Relaxed structures from a DFT study of Sn on As's site at the intrinsic stacking fault on (111) in AlAs (F-43m)

They can include metastable forms and reference structures, such as a clean host or a free molecule. Learned potentials proposed many of the starting structures, and made any amorphous part.

A guest at one site (Al96As95Sn, charge -1), relaxed in r2SCAN:
192
Lattice="12.0466 -6.9551 0 0 13.9102 0 0 0 26.2534" pbc="T T T"
As 6.015 -3.472 2.437
As 10.038 -3.478 2.44
As 0.001 0 2.442
As 4.017 0.001 2.44
As 8.032 0 2.449
As 2.01 3.477 2.44
As 6.033 3.483 2.437
As 10.04 3.476 2.44
As 0.001 6.944 2.437
As 4.016 6.955 2.449
As 8.031 6.956 2.44
As 2.007 10.431 2.44
Al 8.022 -4.631 3.25
Al 2.01 -1.16 3.263
Al 6.021 -1.157 3.27
Al 10.039 -1.163 3.27
Al 0.001 2.32 3.263
Al 4.026 2.324 3.25
Al 8.035 2.319 3.269
Al 2.009 5.792 3.27
Al 6.027 5.798 3.27
Al 10.038 5.795 3.263
Al 0.001 9.262 3.25
Al 4.013 9.275 3.27
As 8.014 -4.627 5.697
As 2.007 -1.159 5.713
As 6.019 -1.156 5.726
As 10.039 -1.165 5.725
As 0 2.317 5.713
As 4.034 2.328 5.697
As 8.037 2.321 5.725
As 2.009 5.79 5.726
As 6.029 5.799 5.726
As 10.04 5.796 5.713
As 0 9.253 5.697
As 4.011 9.276 5.726
Al 10.018 -5.784 6.515
Al 8.026 -2.319 6.546
Al 2.029 1.171 6.515
Al 6.027 1.164 6.546
Al 10.043 1.154 6.546
Al 4.022 4.636 6.546
Al 2.005 8.109 6.546
Al 6.021 8.119 6.546
Al 0.001 11.568 6.515
Al 4.009 -2.315 6.553
Al 0.001 4.629 6.552
Al 8.038 4.64 6.552
As 10.019 -5.785 8.946
As 2.028 1.17 8.946
As 0 11.569 8.946
As 4.007 -2.314 9.009
As 8.027 -2.321 9
As 6.024 1.163 9
As 10.043 1.156 9
As 0 4.626 9.009
As 4.02 4.635 9
As 8.04 4.641 9.009
As 2.005 8.111 9
As 6.023 8.118 9
Al 0 0 9.722
Al 6.016 -3.473 9.834
Al 10.033 -3.49 9.834
Al 4.009 0.011 9.834
Al 8.032 0 9.823
Al 2.015 3.465 9.834
Al 6.032 3.482 9.834
Al 10.053 3.478 9.834
Al 0 6.946 9.834
Al 4.016 6.955 9.823
Al 8.039 6.966 9.834
Al 1.994 10.433 9.834
As 6.011 -3.471 12.301
As 10.002 -3.441 12.299
Sn 0 -0.001 12.287
As 4.067 0.013 12.299
As 8.032 -0.001 12.286
As 10.025 3.426 12.299
As 2.045 3.515 12.299
As 6.036 3.484 12.3
As 0 6.94 12.3
As 4.016 6.954 12.286
As 7.98 6.968 12.299
As 2.021 10.381 12.299
Al 3.998 -2.309 13.112
Al 8.011 -2.299 13.114
Al 10.031 1.131 13.114
Al 6.051 1.165 13.114
Al 0 4.616 13.112
Al 8.049 4.646 13.112
Al 4.036 4.657 13.114
Al 2.016 8.086 13.114
Al 5.995 8.12 13.114
Al 9.961 -5.752 13.152
Al 2.086 1.204 13.152
Al 0 11.501 13.152
As 10.009 -5.779 15.626
As 4.006 -2.313 15.589
As 8.024 -2.315 15.588
As 2.039 1.176 15.626
As 6.031 1.163 15.588
As 10.039 1.15 15.589
As 0 4.625 15.589
As 4.023 4.64 15.588
As 8.041 4.642 15.589
As 2.008 8.105 15.588
As 6.016 8.118 15.589
As 0 11.557 15.626
Al 6.015 -3.473 16.399
Al 10.03 -3.472 16.419
Al 0 0 16.36
Al 4.026 0.005 16.419
Al 8.031 -0.001 16.406
Al 2.018 3.483 16.419
Al 6.033 3.482 16.399
Al 10.039 3.466 16.419
Al 0 6.945 16.399
Al 4.016 6.955 16.406
Al 8.022 6.96 16.419
Al 2.008 10.421 16.419
As 0 0 18.841
As 6.024 -3.478 18.865
As 10.039 -3.469 18.88
As 4.024 -0.004 18.879
As 8.031 0 18.87
As 2.009 3.486 18.879
As 6.023 3.477 18.865
As 10.032 3.472 18.88
As 0 6.955 18.865
As 4.016 6.955 18.87
As 8.024 6.951 18.88
As 2.016 10.427 18.879
Al 8.031 -4.637 19.683
Al 2.003 -1.157 19.675
Al 6.028 -1.163 19.689
Al 10.04 -1.154 19.69
Al 0.001 2.312 19.675
Al 4.016 2.318 19.683
Al 8.026 2.316 19.69
Al 2.007 5.801 19.689
Al 6.02 5.792 19.69
Al 10.044 5.799 19.675
Al 0 9.273 19.683
Al 4.021 9.271 19.69
As 8.031 -4.637 22.146
As 2.007 -1.158 22.138
As 6.026 -1.161 22.149
As 10.039 -1.157 22.149
As 0.001 2.316 22.138
As 4.017 2.319 22.146
As 8.029 2.317 22.149
As 2.008 5.798 22.149
As 6.021 5.794 22.149
As 10.041 5.797 22.138
As 0.001 9.273 22.146
As 4.018 9.272 22.149
Al 10.04 -5.797 22.959
Al 4.014 -2.317 22.958
Al 8.033 -2.319 22.965
Al 2.008 1.159 22.959
Al 6.023 1.158 22.965
Al 10.039 1.16 22.965
Al 0.001 4.634 22.958
Al 4.015 4.636 22.965
Al 8.034 4.638 22.958
Al 2.009 8.115 22.965
Al 6.025 8.113 22.966
Al 0.001 11.593 22.959
As 10.04 -5.796 25.418
As 4.013 -2.317 25.415
As 8.031 -2.318 25.423
As 2.008 1.159 25.418
As 6.025 1.159 25.423
As 10.039 1.158 25.423
As 0.001 4.633 25.415
As 4.017 4.637 25.423
As 8.035 4.638 25.415
As 2.008 8.113 25.423
As 6.023 8.114 25.424
As 0.001 11.592 25.418
Al 6.019 -3.475 26.237
Al 10.04 -3.478 26.239
Al 0.001 0 26.239
Al 4.016 0 26.239
Al 8.032 0 26.245
Al 2.008 3.477 26.239
Al 6.029 3.48 26.236
Al 10.04 3.478 26.239
Al 0.001 6.949 26.236
Al 4.016 6.955 26.245
Al 8.032 6.955 26.239
Al 2.008 10.433 26.239

A guest at one site (Al96As95Sn, charge -1), relaxed in r2SCAN:
192
Lattice="12.0466 -6.9551 0 0 13.9102 0 0 0 26.2534" pbc="T T T"
As 6.022 -3.477 2.443
As 10.04 -3.478 2.45
As 0 0 2.445
As 4.016 0 2.445
As 8.031 0.001 2.443
As 2.008 3.477 2.445
As 6.023 3.477 2.45
As 10.041 3.478 2.443
As 0 6.954 2.443
As 4.017 6.954 2.443
As 8.032 6.957 2.443
As 2.008 10.434 2.45
Al 8.029 -4.635 3.263
Al 2.008 -1.158 3.267
Al 6.024 -1.159 3.264
Al 10.037 -1.158 3.263
Al 0.002 2.318 3.267
Al 4.015 2.318 3.267
Al 8.034 2.32 3.263
Al 2.008 5.796 3.264
Al 6.026 5.798 3.263
Al 10.039 5.796 3.264
Al 0 9.271 3.263
Al 4.016 9.271 3.263
As 8.027 -4.634 5.718
As 2.008 -1.159 5.721
As 6.023 -1.159 5.721
As 10.034 -1.157 5.718
As 0.001 2.318 5.721
As 4.016 2.318 5.721
As 8.036 2.321 5.718
As 2.008 5.795 5.721
As 6.029 5.799 5.718
As 10.04 5.796 5.721
As 0.001 9.268 5.718
As 4.016 9.268 5.718
Al 10.034 -5.792 6.536
Al 8.03 -2.318 6.545
Al 12.041 -2.316 6.536
Al 2.008 1.159 6.549
Al 6.029 1.163 6.536
Al 10.039 1.159 6.545
Al 4.022 4.639 6.536
Al 8.033 4.638 6.546
Al 2.008 8.113 6.545
Al 6.024 8.114 6.545
Al 0.002 11.586 6.536
Al 4.015 11.586 6.536
As 10.029 -5.791 8.984
As 8.033 -2.319 9.001
As 12.037 -2.312 8.984
As 2.008 1.159 8.997
As 6.034 1.164 8.985
As 10.039 1.159 9
As 4.025 4.643 8.984
As 8.03 4.636 9.001
As 2.008 8.116 9.001
As 6.024 8.114 9
As 0 11.58 8.985
As 4.016 11.58 8.984
Al 6.025 -3.478 9.83
Al 10.042 -3.479 9.833
Al 4.033 -0.01 9.8
Al 8.032 -0.001 9.83
Al 2.008 3.497 9.8
Al 6.021 3.476 9.833
Al 10.038 3.477 9.83
Al 12.03 6.945 9.8
Al 0.001 6.956 9.83
Al 4.016 6.956 9.83
Al 8.031 6.954 9.83
Al 2.008 10.435 9.833
As 4.035 -0.011 12.239
As 2.008 3.499 12.239
As 12.027 6.944 12.239
As 6.026 -3.478 12.292
As 10.047 -3.482 12.297
As 8.033 -0.002 12.292
As 6.015 3.473 12.298
As 10.037 3.477 12.292
As 0.001 6.957 12.292
As 4.015 6.957 12.292
As 8.03 6.953 12.292
As 2.008 10.442 12.298
Al 2.007 1.159 13.023
Al 4.022 -2.306 13.125
Al 8.037 -2.322 13.121
Al 6.016 1.147 13.125
Al 10.039 1.159 13.119
Al 0.014 4.636 13.124
Al 4.002 4.636 13.124
Al 8.025 4.633 13.121
Al 12.04 4.649 13.125
Al 2.008 8.121 13.121
Al 6.023 8.114 13.119
Al 10.047 8.102 13.124
As 8.043 -2.325 15.587
As 12.034 -2.268 15.59
As 6.073 1.144 15.59
Sn 2.008 1.159 15.589
As 10.039 1.159 15.583
As 8.019 4.63 15.587
As 12.009 4.601 15.59
As 4.028 4.687 15.59
As 2.008 8.128 15.587
As 6.024 8.114 15.583
As 9.989 8.1 15.59
As 4.053 11.556 15.59
Al 10.056 -3.487 16.391
Al 4.093 -0.045 16.442
Al 8.057 -0.009 16.4
Al 12.042 0.027 16.4
Al 6.007 3.468 16.391
Al 10.018 3.459 16.4
Al 2.008 3.567 16.442
Al 8.005 6.946 16.4
Al 11.969 6.91 16.442
Al 4.021 6.982 16.4
Al 6.044 10.415 16.4
Al 2.008 10.452 16.391
As 6.033 -3.479 18.867
As 10.044 -3.481 18.858
As 4.05 -0.02 18.909
As 8.037 -0.008 18.867
As 2.008 3.517 18.908
As 6.018 3.474 18.858
As 10.029 3.476 18.867
As 8.025 6.947 18.867
As 12.012 6.935 18.909
As 0.004 6.964 18.867
As 4.012 6.964 18.867
As 2.008 10.439 18.858
Al 2.008 -1.152 19.675
Al 6.04 -1.169 19.713
Al 10.047 -1.162 19.676
Al 0.006 2.315 19.675
Al 4.009 2.315 19.675
Al 8.025 2.313 19.676
Al 12.045 2.326 19.676
Al 2.008 5.815 19.713
Al 6.016 5.793 19.676
Al 10.022 5.786 19.714
Al 4.017 9.282 19.676
Al 8.037 9.268 19.676
As 8.035 -4.64 22.142
As 2.008 -1.16 22.144
As 10.044 -1.161 22.142
As -0.001 2.319 22.144
As 4.016 2.319 22.144
As 8.027 2.315 22.142
As 6.019 5.794 22.142
As -0.001 9.279 22.142
As 4.016 9.279 22.142
As 6.038 -1.168 22.171
As 2.008 5.813 22.171
As 10.024 5.787 22.171
Al 10.041 -5.797 22.963
Al 4.016 -2.316 22.963
Al 8.044 -2.325 22.971
Al 2.008 1.159 22.958
Al 6.021 1.158 22.963
Al 10.039 1.159 22.955
Al 0.002 4.636 22.963
Al 4.013 4.636 22.963
Al 8.019 4.63 22.971
Al 2.008 8.129 22.971
Al 6.023 8.114 22.955
Al 0 11.594 22.963
As 10.039 -5.796 25.424
As 4.015 -2.318 25.424
As 8.037 -2.322 25.43
As 2.008 1.159 25.421
As 6.023 1.16 25.425
As 10.039 1.159 25.418
As 0 4.636 25.424
As 4.016 4.636 25.424
As 8.025 4.633 25.43
As 2.008 8.121 25.43
As 6.024 8.114 25.418
As 0.001 11.592 25.425
Al 6.024 -3.478 26.238
Al 10.043 -3.479 26.246
Al 0.001 0 26.24
Al 4.015 0 26.24
Al 8.032 0 26.238
Al 2.008 3.477 26.24
Al 6.02 3.476 26.247
Al 10.039 3.477 26.238
Al 0 6.956 26.238
Al 4.016 6.956 26.238
Al 8.031 6.955 26.238
Al 2.008 10.437 26.247

A guest at one site (Al96As95Sn, charge -1), relaxed in r2SCAN:
192
Lattice="12.0466 -6.9551 0 0 13.9102 0 0 0 26.2534" pbc="T T T"
As 6.019 -3.475 2.446
As 10.022 -3.468 2.418
As 0.001 0.001 2.437
As 4.015 0.001 2.437
As 8.028 0.003 2.446
As 2.008 3.477 2.437
As 6.04 3.488 2.418
As 10.043 3.48 2.446
As 0 6.951 2.446
As 4.016 6.951 2.446
As 8.035 6.958 2.446
As 2.008 10.413 2.418
Al 12.026 -4.624 3.24
Al 4.037 2.331 3.24
Al 2.008 12.727 3.24
Al 8.029 -4.632 3.267
Al 6.019 -1.156 3.272
Al 10.034 -1.159 3.267
Al 8.033 2.323 3.267
Al 2.008 5.791 3.272
Al 6.028 5.796 3.267
Al 10.044 5.799 3.272
Al 0.003 9.27 3.267
Al 4.013 9.27 3.267
As 8.032 -4.635 5.722
As 12.025 -4.624 5.673
As 6.021 -1.158 5.729
As 10.038 -1.161 5.722
As 4.037 2.331 5.673
As 8.03 2.32 5.722
As 2.008 5.794 5.729
As 6.024 5.795 5.722
As 10.041 5.797 5.728
As 0.002 9.274 5.722
As 4.014 9.274 5.722
As 2.008 12.726 5.673
Al 2.008 1.159 6.44
Al 8.03 -2.318 6.549
Al 10.039 1.159 6.538
Al 8.032 4.638 6.549
Al 2.008 8.113 6.549
Al 6.024 8.115 6.538
Al 10.046 -5.792 6.55
Al 4.009 -2.314 6.55
Al 6.017 1.164 6.55
Al 0 4.629 6.55
Al 4.016 4.629 6.55
Al 0.007 11.596 6.55
As 8.04 -2.323 9.008
As 12.028 -2.271 9.008
Sn 2.008 1.159 8.996
As 6.074 1.152 9.008
As 10.039 1.159 8.994
As 8.022 4.632 9.008
As 12.015 4.597 9.008
As 4.034 4.684 9.008
As 2.008 8.125 9.008
As 6.023 8.115 8.994
As 9.988 8.107 9.008
As 4.047 11.552 9.008
Al 10.051 -3.484 9.826
Al 8.058 -0.004 9.822
Al 12.038 0.025 9.822
Al 6.012 3.471 9.826
Al 10.022 3.457 9.822
Al 4.025 6.98 9.822
Al 8.005 6.951 9.822
Al 2.008 10.447 9.826
Al 6.04 10.413 9.822
Al 4.095 -0.045 9.855
Al 2.008 3.569 9.855
Al 11.968 6.91 9.855
As 6.03 -3.481 12.296
As 10.047 -3.482 12.301
As 4.046 -0.018 12.331
As 8.038 -0.003 12.296
As 2.008 3.513 12.331
As 6.015 3.473 12.301
As 10.033 3.474 12.296
As 12.016 6.937 12.331
As 0 6.962 12.296
As 4.016 6.962 12.297
As 8.025 6.952 12.296
As 2.008 10.443 12.301
Al 4.024 -2.323 13.135
Al 8.038 -2.323 13.115
Al 2.008 1.159 13.073
Al 6.032 1.154 13.135
Al 10.039 1.159 13.119
Al 0 4.647 13.135
Al 4.015 4.647 13.135
Al 8.024 4.632 13.115
Al 12.038 4.632 13.135
Al 2.008 8.123 13.115
Al 6.023 8.114 13.119
Al 10.03 8.109 13.135
As 10.032 -5.791 15.603
As 8.029 -2.317 15.589
As 12.039 -2.315 15.603
As 2.008 1.159 15.562
As 6.03 1.164 15.603
As 10.039 1.159 15.591
As 4.023 4.64 15.603
As 8.033 4.638 15.589
As 2.008 8.112 15.589
As 6.024 8.114 15.591
As 0.001 11.584 15.603
As 4.015 11.584 15.603
Al 6.025 -3.479 16.409
Al 10.033 -3.474 16.414
Al 0.005 0.003 16.394
Al 4.011 0.003 16.394
Al 8.034 0 16.409
Al 2.008 3.472 16.394
Al 6.03 3.481 16.414
Al 10.038 3.476 16.409
Al -0.001 6.957 16.409
Al 4.017 6.957 16.409
Al 8.029 6.955 16.409
Al 2.008 10.426 16.414
As 6.025 -3.479 18.869
As 10.038 -3.477 18.874
As 0.002 0.001 18.858
As 4.014 0.001 18.858
As 8.033 -0.001 18.869
As 2.008 3.475 18.858
As 6.025 3.479 18.874
As 10.038 3.477 18.869
As 0 6.957 18.869
As 4.016 6.957 18.869
As 8.03 6.955 18.869
As 2.008 10.431 18.874
Al 8.031 -4.638 19.687
Al 2.008 -1.157 19.681
Al 6.021 -1.157 19.678
Al 10.04 -1.158 19.687
Al 0.002 2.318 19.681
Al 4.014 2.318 19.681
Al 8.032 2.318 19.687
Al 2.008 5.793 19.678
Al 6.023 5.797 19.687
Al 10.042 5.798 19.678
Al -0.001 9.274 19.687
Al 4.017 9.274 19.687
As 8.03 -4.637 22.145
As 2.008 -1.158 22.14
As 6.02 -1.157 22.136
As 10.038 -1.158 22.145
As 0.001 2.318 22.14
As 4.015 2.318 22.14
As 8.033 2.319 22.145
As 2.008 5.792 22.136
As 6.024 5.797 22.145
As 10.042 5.798 22.136
As 0 9.273 22.145
As 4.016 9.272 22.145
Al 10.04 -5.796 22.96
Al 4.016 -2.318 22.96
Al 8.027 -2.315 22.957
Al 2.008 1.159 22.962
Al 6.023 1.159 22.96
Al 10.039 1.159 22.967
Al 0.001 4.637 22.96
Al 4.016 4.637 22.96
Al 8.036 4.64 22.957
Al 2.008 8.109 22.957
Al 6.024 8.115 22.967
Al 0.001 11.593 22.96
As 10.039 -5.795 25.415
As 4.015 -2.319 25.415
As 8.022 -2.313 25.412
As 2.008 1.159 25.418
As 6.024 1.16 25.415
As 10.039 1.159 25.424
As -0.001 4.637 25.415
As 4.017 4.637 25.415
As 8.04 4.642 25.412
As 2.008 8.104 25.412
As 6.024 8.115 25.424
As 0.001 11.591 25.415
Al 6.021 -3.476 26.244
Al 10.03 -3.472 26.225
Al -0.001 0 26.239
Al 4.017 0 26.239
Al 8.029 0.002 26.244
Al 2.008 3.479 26.239
Al 6.033 3.483 26.225
Al 10.042 3.479 26.243
Al 0 6.952 26.244
Al 4.016 6.952 26.244
Al 8.034 6.957 26.243
Al 2.008 10.422 26.225

A guest at one site (Al96As95Sn, charge -1), relaxed in r2SCAN:
192
Lattice="12.0466 -6.9551 0 0 13.9102 0 0 0 26.2534" pbc="T T T"
As 6.032 -3.481 2.448
Sn -0.001 0.001 2.446
As 8.031 0.001 2.441
As 6.015 3.474 2.448
As 0 6.966 2.448
As 4.015 6.956 2.441
As 10.022 -3.43 2.451
As 4.065 -0.008 2.451
As 10.006 3.44 2.451
As 2.025 3.526 2.451
As 7.981 6.947 2.451
As 2.04 10.395 2.451
Al 8.042 -4.642 3.257
Al 2.085 -1.203 3.296
Al 6.048 -1.164 3.259
Al 10.032 -1.134 3.259
Al 4.004 2.313 3.257
Al 8.013 2.301 3.259
Al 0 2.409 3.296
Al 2.015 5.822 3.259
Al 5.998 5.791 3.259
Al 9.96 5.752 3.296
Al 0 9.287 3.257
Al 4.033 9.256 3.259
As 8.035 -4.638 5.723
As 6.029 -1.165 5.728
As 10.042 -1.15 5.727
As 4.011 2.317 5.723
As 8.022 2.318 5.728
As 2.004 5.805 5.728
As 6.018 5.79 5.728
As 0 9.279 5.723
As 4.024 9.273 5.728
As 2.041 -1.178 5.765
As 0 2.358 5.765
As 10.005 5.777 5.765
Al 10.046 -5.799 6.534
Al 8.038 -2.319 6.538
Al 2.001 1.156 6.534
Al 6.019 1.155 6.538
Al 10.036 1.167 6.538
Al 4.008 4.636 6.538
Al 2.01 8.122 6.538
Al 6.028 8.11 6.538
Al 0 11.601 6.534
Al 4.031 -2.326 6.572
Al 8.016 4.629 6.572
Al 0 4.655 6.572
As 10.038 -5.795 9.003
As 4.03 -2.326 9.029
As 8.035 -2.319 9.004
As 2.008 1.161 9.003
As 6.02 1.157 9.004
As 10.038 1.164 9.004
As 4.011 4.637 9.004
As 8.016 4.629 9.029
As 0 4.655 9.029
As 2.009 8.119 9.004
As 6.026 8.113 9.004
As 0 11.592 9.003
Al 6.035 -3.483 9.838
Al 10.041 -3.477 9.828
Al 0 0.001 9.823
Al 4.014 0 9.829
Al 8.031 0.001 9.824
Al 2.006 3.478 9.828
Al 6.012 3.472 9.838
Al 10.038 3.481 9.828
Al 0 6.969 9.838
Al 4.016 6.956 9.824
Al 8.033 6.955 9.828
Al 2.008 10.436 9.828
As 6.028 -3.48 12.304
As 10.039 -3.477 12.297
As 0 0.001 12.294
As 4.015 0.001 12.297
As 8.031 0.001 12.295
As 2.008 3.478 12.297
As 6.018 3.476 12.304
As 10.039 3.478 12.297
As 0 6.962 12.304
As 4.016 6.956 12.295
As 8.031 6.957 12.297
As 2.007 10.434 12.297
Al 10.04 -5.796 13.12
Al 4.016 -2.318 13.116
Al 8.034 -2.316 13.123
Al 2.007 1.16 13.12
Al 6.023 1.157 13.123
Al 10.037 1.162 13.123
Al 0 4.638 13.116
Al 4.013 4.639 13.123
Al 8.03 4.637 13.116
Al 2.01 8.117 13.123
Al 6.024 8.112 13.123
Al 0 11.594 13.12
As 10.039 -5.795 15.586
As 4.014 -2.316 15.581
As 8.031 -2.316 15.588
As 2.008 1.16 15.586
As 6.025 1.16 15.588
As 10.038 1.159 15.588
As 0 4.635 15.581
As 4.016 4.639 15.588
As 8.033 4.639 15.581
As 2.009 8.114 15.588
As 6.022 8.115 15.588
As 0 11.593 15.586
Al 6.02 -3.474 16.401
Al 10.04 -3.476 16.404
Al 0 0.001 16.406
Al 4.016 0 16.404
Al 8.031 0.001 16.41
Al 2.008 3.479 16.404
Al 6.027 3.481 16.401
Al 10.039 3.479 16.404
Al 0 6.952 16.401
Al 4.016 6.956 16.41
Al 8.031 6.956 16.404
Al 2.009 10.434 16.404
As 6.015 -3.472 18.854
As 10.038 -3.477 18.858
As 0 0.001 18.861
As 4.016 0.002 18.858
As 8.031 0.001 18.866
As 2.009 3.478 18.858
As 6.032 3.483 18.854
As 10.04 3.478 18.858
As 0 6.947 18.854
As 4.016 6.956 18.866
As 8.031 6.957 18.858
As 2.007 10.433 18.858
Al 8.022 -4.631 19.668
Al 2.009 -1.159 19.682
Al 6.021 -1.157 19.686
Al 10.039 -1.161 19.686
Al 0 2.321 19.682
Al 4.025 2.324 19.669
Al 8.034 2.32 19.686
Al 2.008 5.794 19.686
Al 6.026 5.798 19.686
Al 10.038 5.796 19.682
Al 0 9.264 19.669
Al 4.013 9.275 19.686
As 8.014 -4.626 22.115
As 2.007 -1.158 22.133
As 6.02 -1.156 22.141
As 10.038 -1.163 22.141
As 0 2.318 22.133
As 4.032 2.329 22.115
As 8.035 2.321 22.141
As 2.008 5.793 22.141
As 6.027 5.799 22.141
As 10.04 5.797 22.133
As 0 9.255 22.115
As 4.012 9.276 22.141
Al 10.018 -5.783 22.937
Al 2.029 1.172 22.937
Al 0 11.569 22.937
Al 4.011 -2.315 22.967
Al 8.027 -2.318 22.963
Al 6.026 1.164 22.963
Al 10.041 1.156 22.963
Al 0 4.632 22.967
Al 4.02 4.638 22.963
Al 8.036 4.64 22.967
Al 2.006 8.112 22.963
Al 6.021 8.119 22.963
As 10.018 -5.783 25.37
As 4.013 -2.316 25.422
As 8.031 -2.319 25.418
As 2.029 1.172 25.37
As 6.022 1.161 25.418
As 10.04 1.16 25.418
As 0 4.635 25.422
As 4.016 4.637 25.418
As 8.033 4.639 25.422
As 2.007 8.116 25.418
As 6.024 8.116 25.418
As 0 11.569 25.37
Al 0 0.001 26.142
Al 6.022 -3.476 26.243
Al 10.039 -3.485 26.245
Al 4.009 0.005 26.246
Al 8.031 0.001 26.236
Al 2.008 3.471 26.245
Al 6.025 3.479 26.243
Al 10.045 3.483 26.245
Al 0 6.954 26.243
Al 4.015 6.956 26.236
Al 8.038 6.96 26.245
Al 2.001 10.438 26.246

A guest at one site (Al96As95Sn, charge -1), relaxed in r2SCAN:
192
Lattice="12.0466 -6.9551 0 0 13.9102 0 0 0 26.2534" pbc="T T T"
Al 4.094 -0.044 0.017
Al 2.008 3.568 0.018
Al 11.969 6.91 0.018
As 6.032 -3.478 2.449
As 10.043 -3.48 2.444
As 8.036 -0.006 2.449
As 6.019 3.476 2.444
As 10.03 3.477 2.449
As 8.026 6.949 2.449
As 0.003 6.964 2.449
As 4.012 6.964 2.449
As 2.008 10.438 2.444
As 4.05 -0.019 2.487
As 2.008 3.517 2.487
As 12.013 6.936 2.487
Al 2.008 -1.15 3.256
Al 6.039 -1.168 3.294
Al 10.046 -1.16 3.259
Al 0.007 2.315 3.256
Al 4.008 2.315 3.256
Al 8.026 2.314 3.259
Al 12.045 2.326 3.259
Al 2.008 5.814 3.294
Al 6.016 5.795 3.259
Al 10.023 5.788 3.295
Al 4.018 9.281 3.259
Al 8.036 9.269 3.259
As 8.035 -4.639 5.725
As 2.008 -1.159 5.725
As 10.043 -1.16 5.725
As 0 2.319 5.725
As 4.016 2.319 5.725
As 8.028 2.316 5.725
As 6.019 5.795 5.725
As -0.001 9.279 5.725
As 4.016 9.279 5.725
As 6.038 -1.167 5.753
As 2.008 5.813 5.752
As 10.024 5.788 5.753
Al 10.041 -5.797 6.545
Al 4.016 -2.315 6.545
Al 2.008 1.16 6.539
Al 6.021 1.158 6.545
Al 10.039 1.16 6.537
Al 0.003 4.636 6.545
Al 4.013 4.636 6.545
Al 6.024 8.115 6.537
Al 0 11.595 6.545
Al 8.043 -2.325 6.553
Al 8.019 4.631 6.553
Al 2.008 8.129 6.553
As 10.039 -5.795 9.006
As 4.015 -2.318 9.006
As 8.037 -2.321 9.012
As 2.008 1.16 9.002
As 6.023 1.16 9.006
As 10.039 1.16 8.999
As 0 4.637 9.006
As 4.016 4.637 9.006
As 8.026 4.634 9.012
As 2.008 8.121 9.012
As 6.023 8.115 8.999
As 0.001 11.593 9.006
Al 6.024 -3.478 9.826
Al 10.043 -3.479 9.834
Al 0.001 0.001 9.827
Al 4.015 0.001 9.827
Al 8.032 0.001 9.826
Al 2.008 3.478 9.827
Al 6.02 3.476 9.834
Al 10.039 3.477 9.826
Al -0.001 6.957 9.826
Al 4.017 6.957 9.826
Al 8.03 6.956 9.826
Al 2.008 10.437 9.834
As 10.039 -3.477 12.298
As 0 0.001 12.294
As 4.015 0.001 12.293
As 8.032 0.002 12.292
As 12.045 0 12.292
As 2.008 3.478 12.293
As 6.023 3.478 12.298
As 10.04 3.476 12.292
As 4.018 6.956 12.292
As 8.03 6.957 12.292
As 2.008 10.433 12.298
As 6.022 10.432 12.292
Al 10.039 -5.797 13.119
Al 4.017 -2.318 13.119
Al 8.028 -2.316 13.115
Al 2.008 1.16 13.121
Al 6.024 1.159 13.119
Al 10.039 1.16 13.122
Al 0.001 4.638 13.119
Al 4.015 4.638 13.119
Al 8.034 4.639 13.115
Al 2.008 8.111 13.115
Al 6.023 8.115 13.122
Al -0.001 11.593 13.119
As 10.038 -5.794 15.581
As 4.015 -2.319 15.582
As 8.023 -2.313 15.577
As 2.008 1.16 15.584
As 6.024 1.161 15.582
As 10.039 1.16 15.587
As -0.001 4.637 15.581
As 4.017 4.637 15.581
As 8.04 4.642 15.577
As 2.008 8.105 15.577
As 6.024 8.115 15.586
As 0.001 11.591 15.582
Al 6.021 -3.476 16.408
Al 10.03 -3.472 16.391
Al -0.001 0 16.405
Al 4.017 0 16.405
Al 8.03 0.002 16.408
Al 2.008 3.48 16.405
Al 6.033 3.483 16.391
Al 10.042 3.479 16.408
Al 0 6.953 16.408
Al 4.017 6.953 16.408
Al 8.033 6.957 16.408
Al 2.008 10.423 16.391
As 10.022 -3.468 18.837
As 6.04 3.488 18.837
As 2.008 10.414 18.837
As 6.02 -3.476 18.863
As 0.001 0.001 18.855
As 4.015 0.001 18.855
As 8.028 0.003 18.863
As 2.008 3.477 18.855
As 10.043 3.479 18.863
As -0.001 6.952 18.863
As 4.016 6.952 18.863
As 8.034 6.958 18.863
Al 8.029 -4.633 19.685
Al 12.026 -4.624 19.658
Al 6.019 -1.156 19.688
Al 10.035 -1.159 19.684
Al 4.037 2.331 19.659
Al 8.033 2.323 19.685
Al 2.008 5.791 19.688
Al 6.028 5.796 19.684
Al 10.044 5.799 19.688
Al 0.002 9.27 19.685
Al 4.014 9.27 19.685
Al 2.008 12.727 19.658
As 8.032 -4.636 22.14
As 12.026 -4.624 22.091
As 6.021 -1.157 22.144
As 10.039 -1.16 22.139
As 4.036 2.331 22.092
As 8.03 2.319 22.139
As 2.008 5.794 22.143
As 6.024 5.795 22.139
As 10.041 5.798 22.144
As 0.001 9.274 22.139
As 4.015 9.274 22.139
As 2.008 12.727 22.091
Al 2.008 1.159 22.864
Al 10.046 -5.792 22.967
Al 4.009 -2.314 22.967
Al 8.03 -2.317 22.964
Al 6.016 1.163 22.967
Al 10.039 1.16 22.958
Al 0.001 4.629 22.967
Al 4.015 4.629 22.967
Al 8.033 4.638 22.964
Al 2.008 8.113 22.964
Al 6.023 8.115 22.958
Al 0.007 11.596 22.967
As 8.04 -2.323 25.423
As 12.03 -2.271 25.425
Sn 2.008 1.16 25.422
As 6.073 1.151 25.425
As 10.039 1.16 25.416
As 8.023 4.632 25.423
As 12.014 4.599 25.425
As 4.033 4.685 25.425
As 2.008 8.124 25.423
As 6.023 8.115 25.416
As 9.989 8.106 25.425
As 4.048 11.554 25.426
Al 10.05 -3.484 26.231
Al 8.056 -0.006 26.234
Al 12.04 0.025 26.234
Al 6.012 3.472 26.231
Al 10.021 3.46 26.234
Al 8.006 6.949 26.234
Al 4.023 6.98 26.234
Al 2.008 10.446 26.231
Al 6.041 10.415 26.234
